Relaxed structures from a DFT study of the etch step (*N)3Si(NH2) + HF(g) + HF(g) → (*N)2SiF(NH2) + *NH + HF(g) (HF breaking the Si-N back bond, with a second HF as the proton's relay) on β-Si3N4(10-10) with 4.5 NH2 and 4.5 NH per nm²

They can include metastable forms, forms that only their symmetry keeps from distorting, and reference structures, such as a clean host or a free molecule. Many lattices were held, and may come from another functional. Learned potentials proposed many of the starting structures, and made any amorphous part.

A slab (1 F, 31 H, 54 N and 36 Si atoms), relaxed in r2SCAN+rVV10 with the first 48 atoms held:
122
Lattice="11.5584 0 0 -1.5723 11.451 0 0 0 25" pbc="T T F"
H 10.957 0.417 6
H 8.768 2.325 6
H 6.58 4.234 6
H 4.391 6.142 6
H 2.203 8.051 6
H 0.014 9.96 6
H 4.838 0.961 7.159
H 2.649 2.869 7.159
H 0.461 4.778 7.159
H 9.831 6.686 7.159
H 7.642 8.595 7.159
H 5.454 10.504 7.159
Si 10.872 0.317 7.477
Si 8.683 2.225 7.477
Si 6.495 4.134 7.477
Si 4.306 6.042 7.477
Si 2.118 7.951 7.477
Si -0.071 9.859 7.477
N 5.232 0.477 7.955
N 9.247 0.663 7.975
N 3.044 2.386 7.955
N 7.058 2.571 7.975
N 0.855 4.294 7.955
N 4.87 4.48 7.975
N 10.225 6.203 7.955
N 2.681 6.388 7.975
N 8.037 8.111 7.955
N 0.493 8.297 7.975
N 5.848 10.02 7.955
N 9.863 10.205 7.975
N 0.355 1.511 8.179
N 9.725 3.42 8.179
N 7.536 5.328 8.179
N 5.348 7.237 8.179
N 3.159 9.145 8.179
N 0.971 11.054 8.179
Si 1.998 1.187 8.629
Si -0.191 3.095 8.629
Si 9.18 5.003 8.629
Si 6.991 6.912 8.629
Si 4.803 8.82 8.629
Si 2.614 10.729 8.629
Si 6.138 1.516 8.997
Si 3.95 3.425 8.997
Si 1.761 5.333 8.997
Si -0.427 7.242 8.997
Si 8.943 9.15 8.997
Si 6.754 11.059 8.997
N 7.261 0.611 9.933
N 5.065 2.511 9.941
N 2.874 4.417 9.947
N 0.684 6.327 9.94
N 10.052 8.228 9.941
N 7.87 10.142 9.943
N 2.104 1.238 10.361
N -0.071 3.158 10.362
N 9.299 5.08 10.367
N 7.098 6.987 10.362
N 4.919 8.897 10.363
N 2.754 10.829 10.362
Si 3.257 0.37 11.315
Si 1.049 2.238 11.321
Si 10.414 4.145 11.316
Si 8.21 6.062 11.314
Si 6.04 7.984 11.324
Si 3.89 9.923 11.309
Si 7.401 0.756 11.654
Si 5.207 2.664 11.66
Si 3.005 4.556 11.671
Si 0.794 6.423 11.659
Si 10.134 8.347 11.661
Si 8.012 10.284 11.667
N 9.03 0.408 12.125
N 6.841 2.327 12.117
N 2.439 6.141 12.138
N 9.651 9.945 12.137
N 4.637 4.231 12.151
N 0.166 7.941 12.153
N 4.176 1.455 12.266
N 1.957 3.339 12.296
N -0.222 5.195 12.321
N 9.07 7.155 12.32
N 6.96 9.07 12.305
N 4.819 10.982 12.302
N 0.187 1.2 12.407
N 9.537 3.115 12.395
N 7.331 5.031 12.391
N 5.134 6.966 12.404
N 3.047 8.955 12.491
N 0.88 10.835 12.508
Si 10.11 1.537 12.866
Si 7.907 3.46 12.86
Si 5.705 5.388 12.871
Si 3.49 7.322 12.859
Si -0.799 11.064 12.893
H 5.332 10.424 12.98
H 0.235 4.661 13.052
H 9.505 6.662 13.093
H 7.355 8.595 13.109
H 2.252 2.941 13.179
H 0.207 8.004 13.17
H 4.139 1.301 13.267
Si 1.967 9.887 13.481
H 3.662 11.268 14.337
F 1.191 8.892 14.482
N 10.031 1.252 14.566
N 7.831 3.188 14.566
N 5.648 5.139 14.582
N 3.364 7.023 14.564
N -0.873 10.773 14.579
N 2.765 10.896 14.629
H 6.921 3.437 14.949
H 2.419 6.959 14.919
H 9.129 1.512 14.957
H 4.753 5.441 14.963
H 9.782 10.949 15.001
H 10.765 1.693 15.108
H 8.542 3.68 15.096
H 6.38 5.631 15.085
H -0.139 11.175 15.149
H 3.88 7.663 15.158
H 2.822 10.542 15.574
